Relaxed structures from a DFT study of N at the coincidence interface of Ir(111) with N-terminated wurtzite AlN(000-1)

They can include metastable forms and reference structures, such as a clean host or a free molecule. Learned potentials proposed many of the starting structures, and made any amorphous part.

A periodic cell (Al36Ir69N37), relaxed in r2SCAN with the first 30 atoms held:
142
Lattice="8.1561 4.7089 0 -8.1561 4.7089 0 0 0 23.4527" pbc="T T T"
N -0.908 1.564 20.079
N -3.626 3.134 20.088
N 1.811 3.134 20.088
N -3.626 6.273 20.079
N 1.811 6.273 20.079
N -0.908 7.843 20.088
N -6.345 4.703 20.174
N -0.908 4.703 20.174
N 4.53 4.703 20.174
Al -2.703 1.592 20.73
Al 2.735 1.592 20.73
Al 0.014 3.104 20.73
Al -2.753 4.704 20.73
Al 2.684 4.704 20.73
Al 8.121 4.704 20.73
Al 0.016 6.301 20.73
Al -2.704 7.813 20.73
Al 2.733 7.813 20.73
Ir -2.273 2.333 23.183
Ir 3.165 2.333 23.183
Ir 0.44 2.362 23.183
Ir -6.345 4.703 23.171
Ir -3.609 4.707 23.183
Ir -0.908 4.703 23.171
Ir 1.828 4.707 23.183
Ir 4.53 4.703 23.171
Ir 7.265 4.707 23.183
Ir 0.446 7.042 23.183
Ir -2.278 7.071 23.183
Ir 3.159 7.071 23.183
Ir -0.906 1.561 1.939
Ir 1.824 1.555 1.924
Ir -4.995 3.909 1.927
Ir -2.269 3.931 1.927
Ir 0.442 3.912 1.927
Ir 3.17 3.931 1.928
Ir 5.88 3.907 1.927
Ir -3.625 6.269 1.942
Ir -0.893 6.267 1.925
Ir 1.814 6.274 1.942
Ir 4.541 6.266 1.926
Ir 0.453 8.638 1.93
Ir 0.461 0.789 4.141
Ir -3.622 3.13 4.12
Ir -0.912 3.136 4.146
Ir 1.815 3.131 4.122
Ir 4.519 3.14 4.145
Ir -2.251 5.494 4.148
Ir 0.46 5.473 4.148
Ir 3.183 5.493 4.149
Ir 5.898 5.47 4.146
Ir -0.904 7.84 4.126
Ir -4.981 5.473 4.15
Ir 1.801 7.845 4.155
Ir -2.258 2.34 6.336
Ir -0.894 4.701 6.349
Ir -2.255 7.057 6.348
Ir 0.462 2.345 6.353
Ir 3.178 2.344 6.358
Ir -6.339 4.698 6.364
Ir -3.618 4.706 6.35
Ir 1.819 4.7 6.359
Ir 4.54 4.7 6.353
Ir 7.27 4.696 6.365
Ir 0.461 7.059 6.37
Ir 3.18 7.057 6.368
Ir -2.191 3.869 8.525
Ir -0.893 1.552 8.604
Ir 1.764 1.598 8.582
Ir -4.874 3.925 8.562
Ir 0.498 3.949 8.597
Ir 3.195 3.881 8.573
Ir 5.945 3.93 8.588
Ir 1.807 6.23 8.615
Ir -3.587 6.316 8.586
Ir -0.925 6.283 8.562
Ir 4.527 6.258 8.561
Ir 0.481 8.594 8.61
N -4.39 4.19 10.489
Ir 0.299 0.58 10.73
Ir -0.638 3.121 10.726
Ir 4.794 3.177 10.736
Ir -2.454 5.143 10.735
Ir 3.045 5.234 10.729
Ir 0.265 5.736 10.725
Ir 5.751 5.722 10.725
Ir 2.12 7.77 10.739
Ir -5.141 5.898 10.791
N -0.005 0.045 12.725
N -0.056 3.144 12.735
N 5.387 3.147 12.735
N 2.707 4.752 12.735
N -0.016 6.255 12.726
N 5.437 6.26 12.724
N 2.712 1.578 12.79
N -2.73 4.74 12.777
N 2.645 7.845 12.786
Al -3.656 3.138 13.201
Al 1.78 3.168 13.213
Al -0.923 7.858 13.177
Al -0.929 1.578 13.302
Al -6.373 4.718 13.293
Al -0.935 4.715 13.284
Al 4.51 4.719 13.278
Al -3.631 6.295 13.32
Al 1.777 6.285 13.307
N -3.642 3.139 15.132
N 1.793 3.149 15.136
N -0.92 7.854 15.117
N -0.923 1.574 15.192
N -6.361 4.717 15.185
N -0.92 4.712 15.18
N 4.514 4.714 15.173
N -3.638 6.285 15.204
N 1.79 6.276 15.198
Al 2.695 1.578 15.743
Al -0.012 3.15 15.746
Al 5.432 3.152 15.74
Al -2.731 4.702 15.741
Al 2.705 4.707 15.745
Al 8.141 4.705 15.741
Al -0.027 6.284 15.742
Al 5.413 6.283 15.743
Al 2.705 7.855 15.737
N 2.701 1.567 17.64
N -5.446 3.147 17.637
N -0.009 3.147 17.641
N 5.431 3.149 17.637
N -2.722 4.702 17.638
N 2.717 4.703 17.641
N -0.019 6.276 17.639
N 5.42 6.274 17.639
N -0.004 9.412 17.638
Al -0.915 1.568 18.196
Al -3.635 3.138 18.209
Al 1.804 3.139 18.21
Al -6.352 4.708 18.231
Al -0.916 4.708 18.233
Al 4.523 4.708 18.234
Al -3.633 6.278 18.193
Al 1.803 6.278 18.194
Al -0.915 7.848 18.211

A periodic cell (Al36Ir69N37), relaxed in r2SCAN with the first 30 atoms held:
142
Lattice="8.1561 4.7089 0 -8.1561 4.7089 0 0 0 23.4527" pbc="T T T"
N -0.908 1.564 20.079
N -3.626 3.134 20.088
N 1.811 3.134 20.088
N -3.626 6.273 20.079
N 1.811 6.273 20.079
N -0.908 7.843 20.088
N -6.345 4.703 20.174
N -0.908 4.703 20.174
N 4.53 4.703 20.174
Al -2.703 1.592 20.73
Al 2.735 1.592 20.73
Al 0.014 3.104 20.73
Al -2.753 4.704 20.73
Al 2.684 4.704 20.73
Al 8.121 4.704 20.73
Al 0.016 6.301 20.73
Al -2.704 7.813 20.73
Al 2.733 7.813 20.73
Ir -2.273 2.333 23.183
Ir 3.165 2.333 23.183
Ir 0.44 2.362 23.183
Ir -6.345 4.703 23.171
Ir -3.609 4.707 23.183
Ir -0.908 4.703 23.171
Ir 1.828 4.707 23.183
Ir 4.53 4.703 23.171
Ir 7.265 4.707 23.183
Ir 0.446 7.042 23.183
Ir -2.278 7.071 23.183
Ir 3.159 7.071 23.183
Ir -0.909 1.564 1.939
Ir 1.819 1.559 1.928
Ir -5 3.912 1.921
Ir -2.269 3.928 1.928
Ir 0.441 3.909 1.924
Ir 3.171 3.933 1.921
Ir 5.88 3.912 1.928
Ir -3.627 6.273 1.934
Ir -0.897 6.264 1.921
Ir 1.81 6.273 1.936
Ir 4.541 6.268 1.924
Ir 0.448 8.64 1.924
Ir 0.463 0.795 4.149
Ir -3.623 3.13 4.118
Ir -0.925 3.138 4.149
Ir 1.807 3.133 4.117
Ir 4.512 3.14 4.14
Ir -4.979 5.471 4.139
Ir -2.255 5.502 4.141
Ir 0.454 5.473 4.138
Ir 3.183 5.497 4.138
Ir 5.897 5.472 4.148
Ir -0.905 7.846 4.117
Ir 1.797 7.852 4.139
Ir 3.174 2.347 6.336
Ir -3.624 4.709 6.337
Ir 1.823 4.708 6.338
Ir 0.451 7.049 6.337
Ir -2.27 7.059 6.337
Ir 3.163 7.065 6.337
Ir -2.276 2.352 6.363
Ir 0.461 2.359 6.363
Ir -6.336 4.701 6.352
Ir -0.906 4.713 6.353
Ir 4.524 4.7 6.352
Ir 7.253 4.693 6.363
Ir -0.906 1.564 8.506
Ir 0.49 3.949 8.544
Ir 4.49 6.293 8.542
Ir 0.459 8.583 8.543
Ir 1.801 1.57 8.562
Ir -4.947 3.933 8.568
Ir -2.263 3.908 8.561
Ir 3.165 3.88 8.569
Ir 5.899 3.929 8.562
Ir -3.624 6.274 8.601
Ir -0.937 6.3 8.57
Ir 1.814 6.274 8.605
N -0.911 1.563 10.553
Ir 4.776 3.13 10.724
Ir -2.392 5.277 10.725
Ir -5.105 5.703 10.725
Ir 0.566 0.328 10.795
Ir -0.571 3.458 10.795
Ir 2.865 5.093 10.763
Ir 5.435 5.616 10.795
Ir 0.265 5.945 10.762
Ir 2.299 7.778 10.762
N 5.392 3.134 12.748
N -2.697 4.742 12.748
N -5.416 6.235 12.748
N -0.023 3.146 12.77
N -8.136 4.717 12.77
N 2.699 4.708 12.784
N 5.436 6.249 12.77
N 0.013 6.287 12.783
N 2.722 7.824 12.782
Al -3.608 3.143 13.223
Al 1.81 3.113 13.224
Al -0.925 7.855 13.223
Al -0.908 1.564 13.303
Al -6.329 4.685 13.305
Al -0.899 4.727 13.305
Al 4.505 4.699 13.306
Al -3.626 6.273 13.31
Al 1.811 6.273 13.328
N -3.616 3.139 15.148
N 1.81 3.122 15.149
N -0.917 7.849 15.148
N -0.908 1.564 15.192
N -6.34 4.699 15.194
N -0.906 4.71 15.194
N 4.523 4.702 15.194
N -3.626 6.273 15.203
N 1.811 6.273 15.212
Al 0.002 3.14 15.747
Al 5.429 6.273 15.747
Al 0.002 9.406 15.747
Al -5.426 3.138 15.754
Al 5.436 3.14 15.755
Al -2.715 4.701 15.755
Al 2.714 4.691 15.754
Al -5.444 6.27 15.755
Al -0.011 6.282 15.754
N -5.435 3.141 17.646
N -0.002 3.142 17.642
N 5.435 3.142 17.647
N -2.712 4.7 17.647
N 2.722 4.697 17.646
N -5.446 6.268 17.647
N -0.01 6.272 17.646
N 5.429 6.269 17.642
N 0.006 9.409 17.642
Al -0.908 1.564 18.199
Al -3.624 3.134 18.212
Al 1.81 3.132 18.212
Al -6.345 4.702 18.237
Al -0.907 4.704 18.237
Al 4.529 4.704 18.237
Al -3.626 6.273 18.201
Al 1.811 6.273 18.198
Al -0.909 7.845 18.212

A periodic cell (Al36Ir69N37), relaxed in r2SCAN with the first 30 atoms held:
142
Lattice="8.1561 4.7089 0 -8.1561 4.7089 0 0 0 23.4527" pbc="T T T"
N -0.908 1.564 20.079
N -3.626 3.134 20.088
N 1.811 3.134 20.088
N -3.626 6.273 20.079
N 1.811 6.273 20.079
N -0.908 7.843 20.088
N -6.345 4.703 20.174
N -0.908 4.703 20.174
N 4.53 4.703 20.174
Al -2.703 1.592 20.73
Al 2.735 1.592 20.73
Al 0.014 3.104 20.73
Al -2.753 4.704 20.73
Al 2.684 4.704 20.73
Al 8.121 4.704 20.73
Al 0.016 6.301 20.73
Al -2.704 7.813 20.73
Al 2.733 7.813 20.73
Ir -2.273 2.333 23.183
Ir 3.165 2.333 23.183
Ir 0.44 2.362 23.183
Ir -6.345 4.703 23.171
Ir -3.609 4.707 23.183
Ir -0.908 4.703 23.171
Ir 1.828 4.707 23.183
Ir 4.53 4.703 23.171
Ir 7.265 4.707 23.183
Ir 0.446 7.042 23.183
Ir -2.278 7.071 23.183
Ir 3.159 7.071 23.183
Ir -0.91 1.567 1.936
Ir 1.816 1.563 1.921
Ir -4.999 3.919 1.925
Ir -2.272 3.938 1.924
Ir 0.437 3.916 1.925
Ir 3.166 3.937 1.922
Ir 5.875 3.916 1.924
Ir -3.634 6.28 1.937
Ir -0.9 6.274 1.925
Ir 1.811 6.28 1.935
Ir 4.54 6.272 1.926
Ir 0.448 8.644 1.924
Ir 0.458 0.798 4.142
Ir -3.63 3.141 4.117
Ir 1.807 3.142 4.112
Ir -0.928 3.151 4.137
Ir -4.982 5.482 4.148
Ir -2.263 5.51 4.135
Ir 0.452 5.488 4.13
Ir 3.179 5.509 4.145
Ir 5.888 5.486 4.145
Ir -0.913 7.855 4.121
Ir 1.791 7.859 4.146
Ir 4.512 3.15 4.152
Ir 0.438 2.358 6.342
Ir 3.149 2.369 6.345
Ir -3.639 4.727 6.348
Ir -0.91 4.717 6.339
Ir 1.817 4.727 6.329
Ir 7.246 4.713 6.349
Ir 0.447 7.069 6.349
Ir 3.171 7.079 6.35
Ir -2.275 2.36 6.358
Ir -6.356 4.721 6.355
Ir 4.529 4.719 6.356
Ir -2.275 7.07 6.353
Ir -2.316 3.945 8.488
Ir 0.479 3.955 8.49
Ir -0.929 6.324 8.529
Ir -0.928 1.602 8.615
Ir 1.764 1.613 8.568
Ir 3.178 3.929 8.56
Ir -4.977 3.972 8.572
Ir 5.918 3.958 8.579
Ir -3.644 6.319 8.597
Ir 1.84 6.294 8.59
Ir 4.515 6.311 8.593
Ir 0.461 8.595 8.567
Ir 4.766 3.173 10.725
Ir -2.623 5.296 10.749
Ir 3.049 5.263 10.732
Ir 0.432 5.695 10.729
Ir 5.762 5.669 10.74
Ir -5.203 5.777 10.748
Ir 2.086 7.861 10.721
Ir 0.251 0.376 10.789
Ir -0.026 2.863 10.794
N -1.004 4.433 10.882
N 2.757 4.726 12.749
N 5.486 6.229 12.721
N -2.76 7.816 12.737
N 2.683 7.814 12.73
N -2.739 4.705 12.802
N -5.42 6.224 12.768
N 0.027 6.205 12.762
N 0.006 9.37 12.783
N 0.054 3.066 12.882
Al -3.634 3.1 13.194
Al -0.918 7.783 13.209
Al -0.888 1.521 13.334
Al 1.871 3.119 13.257
Al -6.338 4.674 13.293
Al -0.905 4.652 13.3
Al 4.55 4.691 13.291
Al -3.632 6.254 13.329
Al 1.815 6.251 13.316
N -3.622 3.104 15.131
N -0.907 7.81 15.139
N -0.901 1.532 15.217
N 1.848 3.121 15.176
N -6.336 4.683 15.188
N -0.902 4.674 15.191
N 4.546 4.689 15.184
N -3.62 6.257 15.215
N 1.821 6.253 15.206
Al 0.022 3.114 15.742
Al -2.714 4.672 15.741
Al -0.003 6.248 15.747
Al 2.73 7.829 15.75
Al 0.007 9.373 15.75
Al 2.74 4.686 15.762
Al -5.435 6.252 15.764
Al 5.437 6.256 15.755
Al -2.709 7.831 15.754
N 0.007 3.129 17.641
N -2.709 4.684 17.64
N -0.005 6.256 17.643
N 5.433 6.26 17.648
N -2.715 7.841 17.647
N 2.724 7.84 17.644
N 0.01 9.391 17.645
N 2.734 4.692 17.653
N -5.442 6.254 17.654
Al -0.901 1.553 18.195
Al -3.622 3.124 18.213
Al 1.817 3.124 18.21
Al -6.341 4.691 18.238
Al -0.903 4.689 18.233
Al 4.537 4.695 18.241
Al -3.621 6.261 18.198
Al 1.815 6.264 18.198
Al -0.904 7.829 18.212

A periodic cell (Al36Ir69N37), relaxed in r2SCAN with the first 30 atoms held:
142
Lattice="8.1561 4.7089 0 -8.1561 4.7089 0 0 0 23.4527" pbc="T T T"
N -0.908 1.564 20.079
N -3.626 3.134 20.088
N 1.811 3.134 20.088
N -3.626 6.273 20.079
N 1.811 6.273 20.079
N -0.908 7.843 20.088
N -6.345 4.703 20.174
N -0.908 4.703 20.174
N 4.53 4.703 20.174
Al -2.703 1.592 20.73
Al 2.735 1.592 20.73
Al 0.014 3.104 20.73
Al -2.753 4.704 20.73
Al 2.684 4.704 20.73
Al 8.121 4.704 20.73
Al 0.016 6.301 20.73
Al -2.704 7.813 20.73
Al 2.733 7.813 20.73
Ir -2.273 2.333 23.183
Ir 3.165 2.333 23.183
Ir 0.44 2.362 23.183
Ir -6.345 4.703 23.171
Ir -3.609 4.707 23.183
Ir -0.908 4.703 23.171
Ir 1.828 4.707 23.183
Ir 4.53 4.703 23.171
Ir 7.265 4.707 23.183
Ir 0.446 7.042 23.183
Ir -2.278 7.071 23.183
Ir 3.159 7.071 23.183
Ir -0.907 1.567 1.937
Ir 1.825 1.56 1.926
Ir -4.993 3.916 1.924
Ir -2.27 3.937 1.925
Ir 0.438 3.916 1.923
Ir 3.17 3.939 1.921
Ir 5.879 3.918 1.926
Ir -3.628 6.28 1.937
Ir -0.897 6.274 1.925
Ir 1.814 6.279 1.939
Ir 4.544 6.275 1.93
Ir 0.452 8.643 1.924
Ir 0.462 0.793 4.14
Ir -3.625 3.141 4.127
Ir -0.925 3.149 4.139
Ir 1.81 3.143 4.108
Ir 4.512 3.152 4.145
Ir -4.979 5.482 4.144
Ir -2.26 5.508 4.139
Ir 0.455 5.486 4.133
Ir -0.909 7.857 4.123
Ir 1.8 7.858 4.148
Ir 3.184 5.51 4.151
Ir 5.893 5.492 4.154
Ir 0.443 2.354 6.335
Ir 3.162 2.367 6.337
Ir -0.902 4.718 6.332
Ir 1.827 4.723 6.324
Ir 7.256 4.711 6.346
Ir -2.272 7.065 6.343
Ir 0.457 7.069 6.342
Ir -2.267 2.379 6.391
Ir -6.34 4.72 6.355
Ir -3.619 4.721 6.371
Ir 4.544 4.72 6.356
Ir 3.183 7.077 6.367
Ir 1.787 1.615 8.546
Ir 0.532 3.961 8.483
Ir -0.916 6.344 8.504
Ir -0.902 1.56 8.608
Ir -2.197 3.94 8.63
Ir 3.205 3.93 8.562
Ir 5.946 3.946 8.576
Ir -4.949 3.965 8.584
Ir -3.649 6.336 8.582
Ir 1.844 6.28 8.589
Ir 4.525 6.303 8.61
Ir 0.496 8.59 8.569
N -1.24 4.159 10.469
Ir 4.766 3.168 10.724
Ir 3.01 5.247 10.74
Ir 0.312 5.628 10.668
Ir 5.766 5.626 10.743
Ir -5.231 5.771 10.747
Ir 2.064 7.819 10.72
Ir 0.249 0.34 10.801
Ir 0.054 2.816 10.783
Ir -2.675 5.349 10.787
N 5.384 3.113 12.748
N 2.74 4.721 12.747
N 0.002 6.177 12.712
N 5.478 6.228 12.707
N 2.676 7.805 12.726
N 0.026 3.082 12.842
N -2.72 4.713 12.794
N -5.431 6.219 12.775
N -0.003 9.358 12.796
Al -3.635 3.106 13.185
Al 1.851 3.117 13.25
Al -0.931 7.766 13.202
Al -0.897 1.522 13.322
Al -6.344 4.666 13.295
Al -0.911 4.653 13.31
Al 4.536 4.695 13.29
Al 1.791 6.243 13.295
Al -3.638 6.253 13.331
N -3.627 3.104 15.122
N -0.913 7.801 15.133
N -0.906 1.533 15.207
N 1.835 3.117 15.168
N -6.342 4.678 15.188
N -0.905 4.67 15.194
N 4.537 4.69 15.182
N -3.628 6.255 15.216
N 1.806 6.251 15.191
Al 0.016 3.11 15.747
Al -2.72 4.671 15.74
Al 2.723 7.822 15.742
Al 0.001 9.37 15.742
Al 2.728 4.685 15.754
Al -0.009 6.245 15.751
Al -5.443 6.25 15.761
Al 5.432 6.256 15.751
Al -2.716 7.83 15.75
N 0.003 3.126 17.643
N -2.713 4.683 17.639
N 2.728 4.691 17.647
N -0.008 6.254 17.644
N 5.43 6.259 17.644
N -2.719 7.841 17.645
N 2.72 7.836 17.639
N 0.006 9.389 17.639
N -5.446 6.253 17.652
Al -0.905 1.55 18.195
Al -3.626 3.122 18.212
Al 1.814 3.123 18.21
Al -6.345 4.689 18.235
Al -0.908 4.688 18.233
Al 4.532 4.694 18.238
Al -3.624 6.26 18.196
Al 1.812 6.262 18.199
Al -0.907 7.829 18.212

A periodic cell (Al36Ir69N37), relaxed in r2SCAN with the first 30 atoms held:
142
Lattice="8.1561 4.7089 0 -8.1561 4.7089 0 0 0 23.4527" pbc="T T T"
N -0.908 1.564 20.079
N -3.626 3.134 20.088
N 1.811 3.134 20.088
N -3.626 6.273 20.079
N 1.811 6.273 20.079
N -0.908 7.843 20.088
N -6.345 4.703 20.174
N -0.908 4.703 20.174
N 4.53 4.703 20.174
Al -2.703 1.592 20.73
Al 2.735 1.592 20.73
Al 0.014 3.104 20.73
Al -2.753 4.704 20.73
Al 2.684 4.704 20.73
Al 8.121 4.704 20.73
Al 0.016 6.301 20.73
Al -2.704 7.813 20.73
Al 2.733 7.813 20.73
Ir -2.273 2.333 23.183
Ir 3.165 2.333 23.183
Ir 0.44 2.362 23.183
Ir -6.345 4.703 23.171
Ir -3.609 4.707 23.183
Ir -0.908 4.703 23.171
Ir 1.828 4.707 23.183
Ir 4.53 4.703 23.171
Ir 7.265 4.707 23.183
Ir 0.446 7.042 23.183
Ir -2.278 7.071 23.183
Ir 3.159 7.071 23.183
Ir -0.904 1.572 1.936
Ir 1.826 1.562 1.924
Ir -4.99 3.917 1.928
Ir -2.264 3.937 1.925
Ir 0.446 3.918 1.927
Ir 3.175 3.938 1.924
Ir 5.884 3.918 1.927
Ir -3.62 6.281 1.939
Ir -0.888 6.274 1.923
Ir 1.816 6.281 1.941
Ir 4.544 6.275 1.928
Ir 0.456 8.645 1.927
Ir 0.47 0.806 4.148
Ir -3.613 3.143 4.124
Ir 1.822 3.15 4.12
Ir -0.906 3.154 4.141
Ir 4.529 3.158 4.142
Ir -4.972 5.492 4.145
Ir -2.242 5.51 4.141
Ir 0.468 5.487 4.149
Ir 5.905 5.49 4.143
Ir -0.899 7.854 4.121
Ir 3.193 5.51 4.151
Ir 1.807 7.86 4.151
Ir 3.179 2.36 6.335
Ir -6.338 4.724 6.348
Ir -3.602 4.723 6.335
Ir 7.256 4.722 6.348
Ir -2.254 7.073 6.347
Ir 3.188 7.084 6.35
Ir -2.258 2.369 6.359
Ir 0.464 2.369 6.351
Ir -0.892 4.721 6.356
Ir 1.825 4.729 6.37
Ir 4.551 4.724 6.363
Ir 0.459 7.081 6.359
Ir 3.232 3.869 8.537
Ir -4.942 4.028 8.519
Ir -0.879 1.592 8.606
Ir 1.79 1.595 8.576
Ir -2.235 3.923 8.572
Ir 0.49 3.947 8.578
Ir 5.93 3.958 8.597
Ir -3.601 6.295 8.611
Ir -0.918 6.331 8.58
Ir 1.802 6.28 8.6
Ir 4.541 6.354 8.624
Ir 0.458 8.643 8.556
N 3.215 6.42 10.143
Ir 0.316 0.555 10.735
Ir 4.835 3.114 10.737
Ir -0.65 3.164 10.731
Ir -2.412 5.24 10.738
Ir 5.878 5.629 10.723
Ir -5.13 5.768 10.74
Ir 2.087 7.973 10.71
Ir 2.636 4.787 10.842
Ir 0.233 5.763 10.78
N -0.074 3.093 12.748
N -2.732 4.699 12.731
N 5.419 6.188 12.698
N -2.769 7.803 12.749
N 2.665 7.793 12.725
N -0.005 9.413 12.738
N -5.443 6.206 12.76
N -0.017 6.229 12.765
N 2.673 4.626 12.851
Al -3.646 3.091 13.169
Al -0.93 7.827 13.203
Al -0.95 1.526 13.3
Al 1.748 3.042 13.271
Al -6.362 4.655 13.282
Al -0.937 4.671 13.289
Al 4.504 4.656 13.288
Al -3.648 6.238 13.308
Al 1.783 6.238 13.31
N -3.641 3.103 15.11
N -0.925 7.821 15.131
N -0.932 1.535 15.191
N 1.779 3.086 15.173
N -6.361 4.671 15.179
N -0.926 4.677 15.181
N 4.511 4.676 15.181
N -3.644 6.246 15.198
N 1.794 6.247 15.196
Al -2.736 4.667 15.739
Al 2.699 4.665 15.742
Al 5.407 6.248 15.742
Al -0.027 6.252 15.743
Al -2.73 7.824 15.745
Al 2.71 7.821 15.739
Al -0.015 9.381 15.743
Al -0.027 3.11 15.757
Al -5.461 6.236 15.757
N -0.016 3.126 17.647
N -2.724 4.681 17.636
N 2.713 4.682 17.639
N -5.455 6.25 17.648
N -0.019 6.255 17.639
N 5.416 6.255 17.638
N -2.729 7.836 17.64
N 2.711 7.835 17.636
N -0.004 9.393 17.639
Al -0.919 1.549 18.199
Al -3.635 3.12 18.212
Al 1.8 3.118 18.21
Al -6.354 4.686 18.236
Al -0.919 4.691 18.236
Al 4.519 4.689 18.234
Al -3.634 6.258 18.197
Al 1.803 6.259 18.195
Al -0.916 7.83 18.21

A periodic cell (Al36Ir69N37), relaxed in r2SCAN with the first 30 atoms held:
142
Lattice="8.1561 4.7089 0 -8.1561 4.7089 0 0 0 23.4527" pbc="T T T"
N -0.908 1.564 20.079
N -3.626 3.134 20.088
N 1.811 3.134 20.088
N -3.626 6.273 20.079
N 1.811 6.273 20.079
N -0.908 7.843 20.088
N -6.345 4.703 20.174
N -0.908 4.703 20.174
N 4.53 4.703 20.174
Al -2.703 1.592 20.73
Al 2.735 1.592 20.73
Al 0.014 3.104 20.73
Al -2.753 4.704 20.73
Al 2.684 4.704 20.73
Al 8.121 4.704 20.73
Al 0.016 6.301 20.73
Al -2.704 7.813 20.73
Al 2.733 7.813 20.73
Ir -2.273 2.333 23.183
Ir 3.165 2.333 23.183
Ir 0.44 2.362 23.183
Ir -6.345 4.703 23.171
Ir -3.609 4.707 23.183
Ir -0.908 4.703 23.171
Ir 1.828 4.707 23.183
Ir 4.53 4.703 23.171
Ir 7.265 4.707 23.183
Ir 0.446 7.042 23.183
Ir -2.278 7.071 23.183
Ir 3.159 7.071 23.183
Ir -0.908 1.564 1.942
Ir 1.826 1.559 1.931
Ir -4.994 3.908 1.927
Ir -2.267 3.93 1.928
Ir 0.444 3.913 1.93
Ir 3.17 3.933 1.93
Ir 5.879 3.911 1.924
Ir -3.622 6.27 1.944
Ir -0.892 6.267 1.929
Ir 1.812 6.272 1.941
Ir 4.541 6.269 1.93
Ir 0.453 8.641 1.932
Ir -3.619 3.136 4.129
Ir 1.815 3.135 4.126
Ir -2.257 5.503 4.14
Ir 5.912 5.485 4.132
Ir -0.904 7.844 4.123
Ir 0.47 0.795 4.157
Ir -0.916 3.143 4.16
Ir 4.521 3.146 4.151
Ir -4.98 5.478 4.154
Ir 0.458 5.472 4.16
Ir 3.184 5.498 4.159
Ir 1.802 7.851 4.15
Ir 4.551 4.713 6.349
Ir -2.262 2.347 6.371
Ir 0.457 2.357 6.372
Ir 3.185 2.352 6.353
Ir -6.337 4.699 6.358
Ir -3.615 4.699 6.352
Ir -0.899 4.702 6.378
Ir 1.818 4.709 6.363
Ir 7.253 4.703 6.355
Ir -2.258 7.053 6.351
Ir 0.457 7.058 6.358
Ir 3.181 7.056 6.364
Ir -0.907 1.541 8.63
Ir 1.783 1.501 8.553
Ir 3.235 3.829 8.569
Ir -4.931 3.927 8.591
Ir -2.236 3.875 8.597
Ir 5.925 3.933 8.574
Ir -3.6 6.236 8.623
Ir -0.939 6.288 8.571
Ir 1.803 6.329 8.602
Ir 4.512 6.286 8.579
Ir 0.458 8.594 8.582
Ir 0.534 3.953 8.686
N 1.992 3.651 10.094
Ir 0.318 0.529 10.732
Ir 4.862 3.105 10.735
Ir -2.401 5.247 10.742
Ir 2.974 5.245 10.736
Ir -5.122 5.712 10.73
Ir 5.743 5.696 10.726
Ir 0.272 5.788 10.738
Ir 2.083 7.851 10.743
Ir -0.729 3.106 10.75
N -0.003 0.027 12.729
N -0.065 3.125 12.735
N 5.395 3.127 12.744
N -2.72 4.732 12.737
N -5.43 6.244 12.728
N 5.428 6.237 12.722
N 0.004 6.26 12.745
N 2.672 7.84 12.74
N 2.709 4.741 12.77
Al -3.639 3.131 13.182
Al 1.789 3.132 13.17
Al -0.92 7.847 13.192
Al -0.931 1.561 13.3
Al -6.358 4.706 13.277
Al -0.92 4.708 13.278
Al 4.508 4.697 13.281
Al -3.64 6.271 13.302
Al 1.797 6.278 13.314
N -3.635 3.133 15.118
N 1.798 3.131 15.113
N -0.917 7.846 15.125
N -0.922 1.562 15.188
N -6.356 4.705 15.172
N -0.917 4.706 15.173
N 4.52 4.702 15.176
N -3.637 6.273 15.191
N 1.799 6.278 15.2
Al 2.698 1.568 15.735
Al -5.441 3.142 15.739
Al -0.006 3.139 15.732
Al 5.433 3.14 15.738
Al -2.727 4.695 15.736
Al 2.707 4.694 15.732
Al -0.021 6.278 15.741
Al 5.416 6.274 15.739
Al -0.009 9.405 15.739
N 2.703 1.562 17.634
N -5.442 3.144 17.636
N -0.006 3.142 17.633
N 5.432 3.142 17.636
N -2.719 4.698 17.634
N 2.717 4.697 17.633
N -0.016 6.271 17.638
N 5.421 6.271 17.636
N 0 9.408 17.636
Al -0.913 1.565 18.193
Al -3.631 3.134 18.209
Al 1.805 3.134 18.207
Al -6.35 4.704 18.231
Al -0.913 4.703 18.23
Al 4.523 4.703 18.23
Al -3.632 6.273 18.192
Al 1.806 6.273 18.192
Al -0.913 7.843 18.209
